Relaxed point defects in BaSr2Sc2CuLiTe2O5 (I-4m2)

Each is one defect in a periodic cell, named by the atoms that it adds and removes. Nearby atoms may have rearranged, and its site needn't be the most stable one. Unless it was free, the lattice is the bulk crystal's, which may come from another functional.

Sc in place of one Te atom (Ba9Cu9Li9O45Sc19Sr18Te17, charge -2, atomic moments summing to 0.6 μB), relaxed in r2SCAN:
126
Lattice="12.5737 0 0 0 12.5737 0 6.2868 6.2868 14.1469" pbc="T T T"
Ba 10.508 2.086 0.04
O 4.197 4.183 0.026
O 8.375 4.185 0.015
O 12.576 4.207 0.012
Ba 2.098 6.281 0.004
Ba 2.063 2.085 0.071
Sc 8.35 8.357 1.946
Sc 12.58 8.384 1.947
Sc 8.357 12.601 1.939
Sc 4.174 4.175 2.033
Sc 8.394 4.18 2.016
Sc 12.58 4.209 2.022
Sc 4.203 8.377 1.978
Sc 4.215 12.6 1.981
O 10.421 12.564 2.048
Sc 12.56 12.558 2.038
O 10.453 8.359 2.143
O 12.569 10.449 2.054
O 2.132 12.569 2.135
O 12.572 2.115 2.208
O 2.096 4.205 2.249
O 10.478 4.208 2.241
O 12.579 6.308 2.208
O 2.109 8.384 2.19
O 4.243 10.483 2.22
O 8.314 10.474 2.174
O 4.196 2.094 2.287
O 8.384 2.093 2.276
O 6.288 4.186 2.27
O 4.196 6.288 2.273
O 8.369 6.283 2.269
O 6.282 8.361 2.254
O 6.292 12.596 2.296
Sr 10.38 10.441 3.476
Sr 2.175 10.514 3.618
Sr 2.082 6.33 3.727
Sr 6.282 6.279 3.743
Sr 10.49 6.322 3.715
Sr 6.294 10.486 3.719
Sr 2.008 2.016 3.82
Sr 6.302 2.093 3.752
Sr 10.564 2.061 3.766
Te 12.575 4.36 5.341
Te 12.525 8.69 5.315
Te 4.172 4.182 5.434
Te 8.414 4.168 5.441
Te 4.168 8.405 5.435
Te 8.393 8.391 5.429
Sc 12.428 11.904 5.417
Te 8.588 12.523 5.464
Te 4.243 12.572 5.453
Cu 12.572 6.444 6.949
Li 10.587 4.114 7.047
Li 14.58 4.141 7.048
Li 6.289 4.181 7.049
Cu 4.178 6.285 7.042
Cu 8.398 6.277 7.049
Li 14.575 8.552 7.038
Li 6.376 12.566 7.045
Li 6.282 8.391 7.055
Li 10.525 8.495 7.068
Cu 4.207 10.492 7.095
Cu 8.404 10.454 7.108
Li 14.648 12.496 7.069
Cu 4.176 14.665 7.098
Cu 8.426 14.662 7.097
Cu 12.542 13.775 7.156
Li 10.438 12.559 7.393
Cu 12.572 11.199 7.824
Te 14.65 6.331 8.639
Te 6.286 6.289 8.683
Te 10.499 6.312 8.652
Te 6.298 10.476 8.716
Te 6.302 14.662 8.699
Te 14.675 14.665 8.741
Te 10.451 14.714 8.82
Te 10.359 10.403 8.925
Te 14.791 10.44 8.894
Sr 12.575 8.4 10.411
Sr 16.78 8.368 10.432
Sr 8.374 12.577 10.445
Sr 12.571 12.599 10.429
Sr 16.771 12.584 10.413
Sr 8.384 16.781 10.406
Sr 12.579 16.774 10.379
Sr 16.749 16.77 10.37
Sr 8.365 8.362 10.454
O 12.57 6.292 11.815
O 8.391 6.28 11.873
O 16.753 6.278 11.863
O 6.281 8.386 11.891
O 10.479 8.376 11.933
O 14.668 8.379 11.915
O 8.367 10.479 11.95
O 12.572 10.476 11.928
O 16.779 10.48 11.939
O 6.283 12.573 11.88
O 10.467 12.576 11.945
O 14.677 12.576 11.926
O 8.374 14.682 11.903
O 12.571 14.69 11.877
O 16.766 14.684 11.875
O 6.276 16.766 11.874
O 10.482 16.78 11.909
O 14.668 16.776 11.882
Sc 6.286 6.29 12.134
Sc 10.492 6.295 12.141
Sc 14.65 6.298 12.117
Sc 14.684 10.476 12.145
Sc 6.287 14.67 12.12
Sc 10.473 14.682 12.126
Sc 14.667 14.673 12.11
Sc 6.285 10.48 12.17
Sc 10.46 10.471 12.158
O 6.289 6.307 14.092
O 10.55 6.303 14.132
O 14.57 6.308 14.102
Ba 12.568 8.422 14.128
Ba 12.563 12.546 14.119
Ba 16.768 12.569 14.136
O 6.286 14.629 14.099
O 10.501 14.667 14.135
O 14.63 14.655 14.112
Ba 8.355 16.79 14.123
Ba 12.57 16.758 14.113
Ba 16.79 16.792 14.065

Sc in place of one Te atom (Ba9Cu9Li9O45Sc19Sr18Te17, charge -4, atomic moments summing to 1.4 μB), loosely relaxed in r2SCAN:
126
Lattice="12.5737 0 0 0 12.5737 0 6.2868 6.2868 14.1469" pbc="T T T"
O 4.215 4.186 0.013
O 8.365 4.18 0.03
O 12.559 4.224 0.004
Ba 10.467 6.279 0.005
O 8.338 8.365 0.006
Ba 10.517 10.499 0.027
Ba 2.047 2.066 0.054
Ba 10.524 2.055 0.092
Sc 4.221 12.58 1.943
Sc 4.19 4.17 2.011
Sc 8.398 4.162 2.037
Sc 12.563 4.194 2.012
Sc 4.236 8.339 1.951
Sc 8.37 8.37 1.995
Sc 12.567 8.35 1.954
O 12.6 10.406 1.964
O 2.17 12.536 1.997
Sc 8.356 12.581 1.995
O 12.582 2.115 2.149
O 2.135 8.309 2.107
O 10.426 12.544 2.111
Sc 12.596 12.52 2.101
O 2.102 4.209 2.212
O 10.474 4.194 2.243
O 12.563 6.277 2.233
O 10.464 8.354 2.179
O 4.282 10.454 2.163
O 8.314 10.47 2.219
O 4.21 2.082 2.255
O 8.366 2.082 2.285
O 6.29 4.172 2.291
O 4.226 6.265 2.281
O 8.379 6.274 2.295
O 6.297 8.34 2.287
O 6.28 12.58 2.341
Sr 2.182 10.393 3.466
Sr 2.024 2.061 3.745
Sr 2.092 6.295 3.714
Sr 10.489 6.315 3.741
Sr 6.278 10.48 3.744
Sr 10.422 10.49 3.668
Sr 10.585 1.977 3.816
Sr 6.268 2.069 3.767
Sr 6.299 6.261 3.755
Te 12.646 8.63 5.243
Te 12.56 4.377 5.358
Te 4.18 8.366 5.437
Sc 12.858 12.007 5.404
Te 4.154 4.141 5.458
Te 8.406 4.162 5.46
Te 8.42 8.403 5.47
Te 3.891 12.478 5.504
Te 8.345 12.567 5.504
Cu 12.683 14.389 6.21
Cu 12.581 6.508 6.892
Li 10.658 8.656 7.023
Li 6.144 12.556 7.027
Li 14.542 4.012 7.057
Li 10.57 4.091 7.077
Li 6.276 4.163 7.063
Cu 4.168 6.253 7.051
Cu 8.396 6.275 7.055
Li 6.289 8.395 7.067
Li 14.579 8.537 7.062
Cu 4.15 10.424 7.128
Cu 8.38 10.5 7.129
Li 10.767 12.713 7.056
Cu 4.075 14.607 7.082
Cu 8.408 14.65 7.147
Li 14.387 12.791 7.426
Cu 12.518 11.018 7.723
Te 14.645 6.308 8.64
Te 10.509 6.351 8.629
Te 6.281 6.283 8.691
Te 6.258 10.474 8.733
Te 6.245 14.654 8.712
Te 14.766 10.439 8.918
Te 10.325 10.468 8.937
Te 10.424 14.701 8.857
Te 14.748 14.762 8.971
Sr 8.365 8.365 10.447
Sr 12.57 8.409 10.405
Sr 8.367 12.596 10.413
Sr 12.563 12.597 10.365
Sr 16.757 12.583 10.44
Sr 8.385 16.772 10.396
Sr 12.564 16.78 10.396
Sr 16.771 16.79 10.443
Sr 16.765 8.362 10.454
O 12.577 6.297 11.808
O 8.394 6.279 11.888
O 16.749 6.286 11.89
O 6.283 8.386 11.895
O 10.477 8.376 11.925
O 14.658 8.375 11.939
O 12.57 10.479 11.926
O 16.77 10.477 11.947
O 6.281 12.566 11.861
O 10.462 12.575 11.937
O 8.371 14.682 11.929
O 12.573 14.688 11.897
O 6.292 16.763 11.904
O 10.475 16.781 11.908
O 14.663 16.787 11.948
O 8.358 10.479 11.957
O 14.674 12.572 11.961
O 16.775 14.682 11.964
Sc 10.502 6.299 12.129
Sc 10.457 10.476 12.135
Sc 6.28 14.653 12.138
Sc 10.479 14.67 12.108
Sc 14.672 14.68 12.133
Sc 6.283 6.295 12.156
Sc 14.647 6.297 12.155
Sc 6.278 10.479 12.166
Sc 14.679 10.47 12.154
O 6.267 6.316 14.099
O 10.625 6.304 14.107
O 14.567 6.307 14.143
Ba 12.577 8.42 14.136
Ba 12.586 12.546 14.092
Ba 8.382 12.566 14.141
O 6.287 14.557 14.104
O 10.546 14.633 14.118
Ba 12.577 16.742 14.128
Ba 8.339 16.78 14.08

Sc in place of one Li atom (Ba9Cu9Li8O45Sc19Sr18Te18, charge +2), relaxed in r2SCAN:
126
Lattice="12.5737 0 0 0 12.5737 0 6.2868 6.2868 14.1469" pbc="T T T"
Ba 2.104 2.096 0.02
Ba 6.286 2.096 0
Ba 10.469 2.096 0.021
O 8.387 4.198 0
Ba 2.094 6.288 -0.001
Ba 10.478 6.288 -0.001
O -0.001 8.384 0
O 4.203 8.382 0.006
O 8.37 8.383 0.007
Ba 2.094 10.478 0
Ba 10.478 10.478 0
O 4.186 12.569 -0.001
O 8.387 12.569 0
Sc 4.186 4.188 1.995
Sc 8.387 4.188 1.996
Sc 12.573 4.182 1.99
Sc 4.19 8.383 1.992
Sc 8.382 8.383 1.993
Sc 12.573 8.383 1.997
Sc 4.186 12.578 1.996
Sc 8.387 12.578 1.996
Sc 12.574 12.583 1.992
O 2.093 4.187 2.24
O 6.286 4.188 2.242
O 10.479 4.187 2.24
O 2.094 12.578 2.24
O 6.286 12.579 2.241
O 10.48 12.579 2.241
O 4.188 2.096 2.269
O 8.386 2.097 2.269
O 12.574 2.096 2.264
O 4.187 6.289 2.287
O 8.386 6.29 2.288
O 12.573 6.284 2.252
O 2.098 8.382 2.267
O 6.286 8.383 2.3
O 10.474 8.383 2.267
O 4.187 10.476 2.287
O 8.386 10.477 2.288
O 12.574 10.482 2.253
Sr 2.086 2.096 3.739
Sr 6.286 2.097 3.721
Sr 10.487 2.096 3.74
Sr 2.07 6.263 3.71
Sr 6.286 6.25 3.684
Sr 10.502 6.263 3.711
Sr 2.07 10.504 3.71
Sr 6.287 10.518 3.683
Sr 10.503 10.504 3.71
Te 4.176 4.191 5.432
Te 8.394 4.188 5.433
Te 12.574 4.187 5.431
Te 12.575 8.382 5.432
Te 4.178 12.576 5.432
Te 8.396 12.582 5.433
Te 12.574 12.579 5.433
Te 4.131 8.384 5.457
Te 8.443 8.384 5.459
Li 6.285 4.108 7.004
Li 6.286 12.66 7.004
Li 10.498 4.172 7.072
Li 14.647 4.172 7.073
Cu 4.142 6.24 7.075
Cu 8.428 6.24 7.073
Cu 12.572 6.275 7.056
Sc 6.285 8.382 7.073
Li 10.562 8.383 7.142
Li 14.585 8.383 7.143
Cu 4.143 10.525 7.071
Cu 8.428 10.528 7.07
Cu 12.572 10.49 7.057
Li 10.498 12.597 7.073
Li 14.649 12.595 7.073
Cu 4.177 14.671 7.088
Cu 8.393 14.673 7.093
Cu 12.571 14.671 7.072
Te 6.287 6.229 8.691
Te 10.48 6.275 8.713
Te 14.664 6.274 8.715
Te 6.287 10.538 8.689
Te 10.48 10.493 8.711
Te 14.666 10.492 8.712
Te 6.285 14.671 8.715
Te 10.483 14.672 8.716
Te 14.663 14.67 8.714
Sr 12.573 8.384 10.424
Sr 8.406 12.599 10.436
Sr 12.573 12.583 10.405
Sr 16.739 12.599 10.436
Sr 8.406 16.741 10.436
Sr 16.739 16.74 10.436
Sr 12.573 16.757 10.407
Sr 8.418 8.383 10.463
Sr 16.726 8.383 10.464
O 6.285 8.383 11.847
O 8.379 6.284 11.859
O 12.573 6.285 11.876
O 16.766 6.284 11.858
O 10.48 8.383 11.904
O 14.663 8.383 11.905
O 8.379 10.483 11.858
O 12.573 10.483 11.875
O 16.766 10.483 11.858
O 6.285 12.571 11.879
O 10.481 12.576 11.905
O 14.663 12.576 11.905
O 8.385 14.67 11.894
O 12.573 14.67 11.883
O 16.76 14.67 11.894
O 6.285 16.769 11.879
O 10.481 16.764 11.906
O 14.663 16.763 11.906
Sc 10.481 10.484 12.149
Sc 6.285 14.67 12.149
Sc 6.285 6.287 12.154
Sc 10.481 6.283 12.15
Sc 14.665 6.283 12.151
Sc 6.286 10.479 12.152
Sc 14.665 10.484 12.15
Sc 10.487 14.67 12.154
Sc 14.659 14.67 12.155
O 6.286 6.299 14.14
O 6.286 10.467 14.138
O 10.473 10.484 14.145
Ba 12.573 12.566 14.125
Ba 12.573 16.774 14.126

Sc in place of one Li atom (Ba9Cu9Li8O45Sc19Sr18Te18, charge +1, atomic moments summing to 0.6 μB), loosely relaxed in r2SCAN:
126
Lattice="12.5737 0 0 0 12.5737 0 6.2868 6.2868 14.1469" pbc="T T T"
O 0.008 0.012 -0.001
O 8.365 0.019 0
Ba 2.098 2.094 0.011
Ba 6.286 2.097 0
Ba 10.473 2.091 0.011
O 12.571 4.183 -0.001
Ba 2.096 6.287 0
Ba 10.477 6.291 0.005
O 0.006 8.378 -0.001
O 4.2 8.385 0
O 8.37 8.374 0.001
Ba 10.473 10.483 0
O 4.19 12.572 0.002
Sc 4.191 4.188 1.996
Sc 8.387 4.191 1.996
Sc 12.574 4.185 1.997
Sc 4.193 8.382 1.992
Sc 8.389 8.391 1.997
Sc 12.578 8.384 1.996
Sc 4.191 12.577 2
Sc 8.383 12.588 1.991
Sc 12.578 12.586 1.993
O 2.097 4.187 2.242
O 6.288 4.191 2.243
O 10.48 4.189 2.244
O 10.485 8.388 2.236
O 8.388 10.496 2.225
O 12.585 10.485 2.248
O 2.099 12.578 2.25
O 6.286 12.584 2.247
O 10.481 12.591 2.231
O 4.19 2.096 2.276
O 8.384 2.105 2.276
O 12.579 2.099 2.269
O 4.192 6.285 2.262
O 8.387 6.29 2.272
O 12.58 6.285 2.256
O 2.101 8.382 2.252
O 6.288 8.385 2.265
O 4.19 10.477 2.277
Sr 2.093 2.095 3.742
Sr 6.287 2.103 3.732
Sr 10.484 2.105 3.738
Sr 2.083 6.269 3.714
Sr 6.293 6.267 3.692
Sr 10.499 6.278 3.716
Sr 2.083 10.492 3.716
Sr 6.298 10.507 3.686
Sr 10.508 10.516 3.693
Te 8.492 8.476 5.298
Te 4.187 4.187 5.444
Te 12.568 4.19 5.436
Te 4.15 8.346 5.421
Te 12.588 8.386 5.426
Te 4.194 12.556 5.443
Te 8.394 12.607 5.427
Te 12.577 12.578 5.435
Te 8.379 4.225 5.451
Cu 8.44 10.535 7.032
Li 6.298 12.619 7.034
Li 6.285 4.168 7.069
Li 10.478 4.191 7.073
Li 14.65 4.176 7.073
Cu 4.132 6.233 7.103
Cu 8.334 6.339 7.071
Cu 12.55 6.285 7.065
Sc 6.371 8.301 7.091
Li 10.502 8.382 7.075
Li 14.625 8.374 7.111
Cu 4.187 10.474 7.08
Cu 12.585 10.482 7.06
Li 10.493 12.593 7.071
Li 14.661 12.58 7.074
Cu 4.188 14.658 7.082
Cu 8.384 14.692 7.082
Cu 12.572 14.671 7.072
Te 10.444 6.289 8.695
Te 14.636 6.276 8.717
Te 6.324 10.52 8.723
Te 10.484 10.481 8.697
Te 14.681 10.477 8.71
Te 6.284 14.653 8.719
Te 10.479 14.674 8.711
Te 14.664 14.666 8.71
Te 6.189 6.189 8.836
Sr 12.567 8.38 10.413
Sr 8.401 12.59 10.432
Sr 12.575 12.577 10.405
Sr 16.748 12.588 10.43
Sr 8.39 16.745 10.43
Sr 12.565 16.761 10.408
Sr 8.404 8.37 10.46
Sr 16.735 8.371 10.458
Sr 16.725 16.736 10.453
O 8.379 6.281 11.878
O 12.565 6.287 11.87
O 16.748 6.283 11.919
O 6.283 8.382 11.88
O 10.478 8.38 11.903
O 14.657 8.383 11.9
O 8.383 10.479 11.879
O 12.573 10.48 11.868
O 16.765 10.481 11.868
O 6.286 12.569 11.891
O 10.48 12.573 11.902
O 14.663 12.571 11.897
O 8.384 14.665 11.891
O 12.57 14.666 11.877
O 16.758 14.659 11.899
O 6.279 16.758 11.908
O 10.479 16.763 11.902
O 14.651 16.762 11.916
Sc 6.277 6.28 12.15
Sc 10.481 10.479 12.148
Sc 14.665 10.479 12.147
Sc 10.484 14.67 12.15
Sc 10.478 6.282 12.151
Sc 14.655 6.287 12.155
Sc 6.286 10.477 12.155
Sc 6.285 14.666 12.151
Sc 14.656 14.665 12.153
O 10.482 10.474 14.145
O 14.671 10.48 14.145
Ba 12.575 12.572 14.136
Ba 8.377 16.766 14.142
Ba 12.579 16.77 14.135

Sc in place of one Ba atom (Ba8Cu9Li9O45Sc19Sr18Te18, charge +1), loosely relaxed in r2SCAN:
126
Lattice="12.5737 0 0 0 12.5737 0 6.2868 6.2868 14.1469" pbc="T T T"
O 4.192 0.001 0.001
O 12.533 0.003 -0.001
Ba 6.235 2.099 0
Ba 10.519 2.061 0.005
O 4.141 4.116 0
Ba 2.205 6.286 0.001
O 0.007 8.381 -0.001
O 4.139 8.46 0
O 8.223 6.286 1.894
Sc 8.356 4.132 2.025
Sc 4.214 4.211 1.979
Sc 12.6 4.183 2.004
Sc 4.212 8.363 1.98
Sc 8.355 8.441 2.025
Sc 12.599 8.391 2.007
Sc 4.182 12.574 2.007
Sc 8.373 12.575 1.989
Sc 12.577 12.574 2.008
O 8.383 2.102 2.211
O 10.444 4.232 2.216
O 10.442 8.344 2.215
O 8.385 10.474 2.21
O 2.086 12.575 2.242
O 6.284 12.574 2.243
O 10.472 12.572 2.25
O 4.185 2.094 2.272
O 12.56 2.101 2.263
O 2.092 4.185 2.251
O 6.283 4.156 2.307
O 4.146 6.287 2.304
O 12.565 6.287 2.263
O 2.092 8.388 2.251
O 6.282 8.415 2.296
O 4.186 10.481 2.274
O 12.555 10.474 2.264
Sr 2.108 2.1 3.743
Sr 10.487 2.089 3.729
Sr 6.223 6.289 3.676
Sr 10.524 6.29 3.732
Sr 2.106 10.473 3.743
Sr 10.484 10.484 3.74
Sr 6.249 2.079 3.755
Sr 2.093 6.289 3.752
Sr 6.249 10.497 3.756
Te 8.376 4.213 5.372
Te 12.574 4.187 5.439
Te 8.374 8.361 5.371
Te 12.576 8.39 5.443
Te 8.373 12.576 5.406
Te 12.58 12.576 5.443
Te 4.178 4.188 5.463
Te 4.179 8.386 5.465
Te 4.169 12.575 5.464
Li 10.458 4.194 7.046
Cu 8.374 6.286 7.049
Li 10.458 8.38 7.043
Cu 8.382 10.478 7.036
Cu 8.382 14.668 7.038
Li 6.293 4.2 7.055
Li 14.661 4.178 7.102
Cu 4.186 6.288 7.09
Cu 12.567 6.289 7.071
Li 6.294 8.373 7.054
Li 14.662 8.396 7.103
Cu 4.182 10.479 7.101
Cu 12.57 10.488 7.092
Li 6.288 12.575 7.069
Li 10.469 12.574 7.057
Li 14.655 12.571 7.099
Cu 4.182 14.668 7.103
Cu 12.567 14.662 7.089
Te 6.294 6.286 8.703
Te 10.459 6.288 8.683
Te 14.659 6.287 8.727
Te 6.296 10.472 8.7
Te 10.458 10.474 8.679
Te 6.297 14.676 8.703
Te 10.456 14.675 8.681
Te 14.665 10.496 8.774
Te 14.662 14.646 8.77
Sr 8.392 8.39 10.413
Sr 12.538 8.363 10.383
Sr 16.773 8.375 10.392
Sr 8.382 12.574 10.401
Sr 16.819 12.57 10.399
Sr 8.393 16.76 10.411
Sr 12.536 16.785 10.382
Sr 16.772 16.773 10.4
Sr 12.507 12.573 10.459
O 12.57 10.443 11.813
O 12.57 14.707 11.805
O 8.373 6.287 11.884
O 12.57 6.287 11.879
O 16.758 6.29 11.874
O 6.261 8.387 11.9
O 10.476 8.38 11.892
O 8.382 10.476 11.876
O 16.732 10.513 11.902
O 6.282 12.574 11.901
O 10.438 12.574 11.864
O 16.731 14.632 11.901
O 8.381 14.675 11.877
O 6.265 16.761 11.897
O 10.475 16.769 11.89
O 14.673 8.389 11.955
O 14.67 16.76 11.952
Sc 6.291 6.287 12.138
Sc 10.468 6.288 12.142
Sc 14.642 10.421 12.104
Sc 6.314 10.47 12.136
Sc 6.312 14.679 12.139
Sc 14.642 14.728 12.104
Sc 14.658 6.287 12.151
Sc 10.502 10.497 12.169
Sc 10.502 14.652 12.168
O 14.51 12.574 12.256
O 14.679 6.29 14.143
Ba 8.406 8.392 14.143
O 6.292 10.478 14.144
O 14.476 10.642 14.139
Sc 13.65 12.574 14.144
Ba 16.999 12.574 14.144
O 14.479 14.507 14.139
Ba 8.404 16.758 14.145
Ba 12.521 16.764 14.144
Ba 16.808 16.802 14.143

Sc in place of one Sr atom (Ba9Cu9Li9O45Sc19Sr17Te18, charge +1), relaxed in r2SCAN:
126
Lattice="12.5737 0 0 0 12.5737 0 6.2868 6.2868 14.1469" pbc="T T T"
Ba 2.089 2.088 -0.001
Ba 6.287 2.066 0.039
Ba 10.488 2.086 0.002
Ba 2.068 6.286 0.035
Ba 10.508 6.285 0.037
Ba 2.089 10.484 0
Ba 6.287 10.506 0.038
Ba 10.488 10.485 0.002
Ba 6.288 6.286 0.17
Sc 4.191 4.187 2.002
Sc 8.385 4.187 2.002
Sc 12.575 4.187 1.997
Sc 4.191 8.384 2.003
Sc 8.385 8.384 2.002
Sc 12.575 8.384 1.997
Sc 4.188 12.572 1.998
Sc 8.388 12.573 1.997
Sc 12.575 12.572 1.993
O 4.195 2.096 2.25
O 8.381 2.097 2.249
O 12.576 2.096 2.246
O 2.1 4.193 2.228
O 10.476 4.192 2.229
O 12.575 6.286 2.245
O 2.1 8.378 2.226
O 10.476 8.378 2.227
O 8.38 10.475 2.249
O 12.575 10.476 2.247
O 2.098 12.572 2.226
O 6.288 12.572 2.232
O 10.478 12.573 2.227
O 6.288 4.199 2.257
O 4.205 6.286 2.276
O 8.373 6.286 2.276
O 6.288 8.371 2.257
O 4.196 10.476 2.25
Sr 2.097 2.094 3.738
Sr 6.288 2.095 3.749
Sr 10.479 2.094 3.738
Sr 2.102 6.286 3.746
Sr 10.473 6.286 3.748
Sr 2.097 10.478 3.737
Sr 10.479 10.478 3.738
Sr 6.289 6.286 3.803
Sr 6.288 10.476 3.751
Te 4.185 4.179 5.45
Te 8.391 4.18 5.449
Te 12.576 4.194 5.427
Te 12.575 8.377 5.426
Te 4.184 12.573 5.442
Te 8.391 12.573 5.445
Te 12.578 12.571 5.409
Te 4.185 8.393 5.451
Te 8.393 8.394 5.454
Cu 12.574 10.477 7.038
Cu 12.575 14.665 7.038
Li 6.287 4.184 7.077
Li 10.491 4.161 7.089
Li 14.657 4.162 7.09
Cu 4.188 6.286 7.068
Cu 8.382 6.286 7.068
Cu 12.572 6.286 7.066
Li 6.286 8.387 7.077
Li 10.493 8.409 7.091
Li 14.658 8.409 7.09
Cu 4.156 10.486 7.106
Cu 8.416 10.486 7.109
Li 6.286 12.573 7.069
Li 10.51 12.573 7.072
Li 14.641 12.573 7.072
Cu 4.157 14.66 7.108
Cu 8.417 14.66 7.109
Te 6.285 6.286 8.71
Te 10.477 6.284 8.707
Te 14.668 6.287 8.709
Te 6.284 10.478 8.717
Te 10.526 10.516 8.737
Te 14.62 10.517 8.734
Te 10.528 14.628 8.734
Te 14.621 14.628 8.739
Te 6.287 14.667 8.718
Sr 8.389 8.387 10.39
Sr 12.575 8.384 10.363
Sr 16.759 8.386 10.389
Sr 8.393 12.572 10.358
Sr 16.758 12.572 10.359
Sr 8.389 16.758 10.39
Sr 12.575 16.761 10.364
Sr 16.759 16.757 10.39
Sc 12.571 12.571 10.89
O 12.576 10.645 11.744
O 12.577 14.499 11.743
O 10.659 12.572 11.772
O 14.486 12.572 11.769
O 8.396 6.286 11.869
O 12.574 6.286 11.858
O 16.753 6.285 11.87
O 6.286 8.393 11.89
O 10.521 8.404 11.905
O 14.628 8.403 11.907
O 8.409 10.519 11.884
O 16.74 10.519 11.886
O 6.288 12.572 11.88
O 8.409 14.625 11.885
O 16.741 14.625 11.887
O 10.52 16.741 11.906
O 14.628 16.741 11.907
O 6.286 16.751 11.89
Sc 6.288 6.285 12.125
Sc 10.493 6.286 12.134
Sc 14.655 6.285 12.134
Sc 6.288 10.492 12.131
Sc 10.474 10.47 12.13
Sc 14.676 10.467 12.131
Sc 6.288 14.653 12.132
Sc 10.474 14.676 12.13
Sc 14.676 14.678 12.131
O 6.288 6.286 14.129
O 10.489 6.285 14.136
O 14.66 6.285 14.135
O 6.288 10.485 14.134
O 10.514 10.511 14.131
O 14.634 10.511 14.13
O 10.514 14.633 14.131
O 14.635 14.634 14.131
O 6.288 14.659 14.135

Sc in place of one Cu atom (Ba9Cu8Li9O45Sc19Sr18Te18, charge +2), relaxed in r2SCAN:
126
Lattice="12.5737 0 0 0 12.5737 0 6.2868 6.2868 14.1469" pbc="T T T"
O 0.002 0.004 0.006
O 0.002 4.187 0.005
Ba 6.288 6.277 0.018
Ba 2.099 10.48 -0.001
Ba 6.288 10.488 0.018
Ba 10.477 10.48 -0.001
Sc 4.196 4.198 1.994
Sc 8.381 4.198 1.995
Sc 12.575 4.194 1.99
Sc 4.2 8.382 1.988
Sc 8.377 8.382 1.989
Sc 12.575 8.382 1.99
Sc 4.196 12.567 1.995
Sc 8.381 12.567 1.994
Sc 12.576 12.571 1.991
O 8.381 2.096 2.25
O 6.288 4.198 2.235
O 2.098 8.382 2.239
O 6.288 8.381 2.237
O 10.479 8.382 2.239
O 6.288 12.567 2.235
O 4.196 2.096 2.25
O 12.575 2.096 2.309
O 2.093 4.196 2.266
O 10.484 4.196 2.266
O 4.195 6.291 2.258
O 8.383 6.291 2.259
O 12.575 6.288 2.284
O 4.195 10.474 2.257
O 8.382 10.474 2.257
O 12.575 10.476 2.284
O 2.093 12.569 2.268
O 10.484 12.568 2.267
Sr 2.129 2.097 3.674
Sr 6.288 2.097 3.709
Sr 10.446 2.095 3.674
Sr 2.114 6.315 3.708
Sr 6.288 6.301 3.729
Sr 10.462 6.316 3.708
Sr 2.115 10.45 3.707
Sr 6.288 10.464 3.728
Sr 10.461 10.451 3.707
Te 4.205 4.214 5.401
Te 8.371 4.213 5.401
Te 4.195 8.382 5.432
Te 8.378 8.382 5.433
Te 4.206 12.551 5.4
Te 8.367 12.551 5.398
Te 12.577 4.275 5.462
Te 12.573 8.382 5.479
Te 12.574 12.491 5.459
Cu 4.27 14.668 6.943
Cu 8.305 14.668 6.945
Li 6.288 4.223 7.063
Li 10.347 4.323 7.071
Li 14.802 4.325 7.073
Cu 4.214 6.307 7.073
Cu 8.362 6.307 7.072
Li 6.287 8.382 7.072
Li 10.447 8.382 7.082
Li 14.702 8.383 7.081
Cu 4.213 10.455 7.071
Cu 8.362 10.456 7.071
Li 10.345 12.441 7.072
Li 14.802 12.443 7.073
Li 6.287 12.541 7.062
Sc 12.574 14.67 7.067
Cu 12.575 6.364 7.201
Cu 12.574 10.399 7.202
Te 6.289 6.291 8.712
Te 10.456 6.298 8.743
Te 14.693 6.301 8.742
Te 6.288 10.473 8.71
Te 10.454 10.463 8.745
Te 14.692 10.465 8.744
Te 6.286 14.669 8.665
Te 10.395 14.666 8.684
Te 14.76 14.671 8.69
Sr 8.37 8.382 10.415
Sr 12.575 8.382 10.434
Sr 16.78 8.383 10.415
Sr 8.355 12.555 10.436
Sr 16.794 12.556 10.436
Sr 8.354 16.783 10.435
Sr 16.794 16.783 10.435
Sr 12.575 12.54 10.47
Sr 12.574 16.797 10.47
O 12.575 14.669 11.835
O 8.379 6.288 11.886
O 12.575 6.289 11.893
O 16.771 6.289 11.887
O 6.288 8.382 11.906
O 10.472 8.382 11.908
O 14.676 8.382 11.91
O 8.379 10.476 11.887
O 12.576 10.475 11.892
O 16.771 10.477 11.887
O 6.287 12.573 11.903
O 10.474 12.578 11.875
O 14.675 12.578 11.877
O 8.382 14.67 11.859
O 16.767 14.67 11.86
O 6.287 16.765 11.904
O 10.473 16.76 11.877
O 14.675 16.76 11.877
Sc 10.472 6.29 12.149
Sc 14.677 6.29 12.149
Sc 10.473 10.475 12.148
Sc 14.677 10.475 12.149
Sc 6.288 6.294 12.156
Sc 6.288 10.472 12.155
Sc 6.288 14.67 12.152
Sc 10.477 14.669 12.152
Sc 14.673 14.669 12.153
Ba 8.395 8.382 14.125
Ba 12.574 8.382 14.145
Ba 16.756 8.382 14.125
O 10.468 10.49 14.145
O 14.682 10.491 14.145
Ba 8.387 12.573 14.144
Ba 16.764 12.571 14.145
O 6.288 14.669 14.145
O 10.484 14.668 14.138
O 14.667 14.669 14.139
O 10.467 18.848 14.145
O 14.683 18.848 14.145
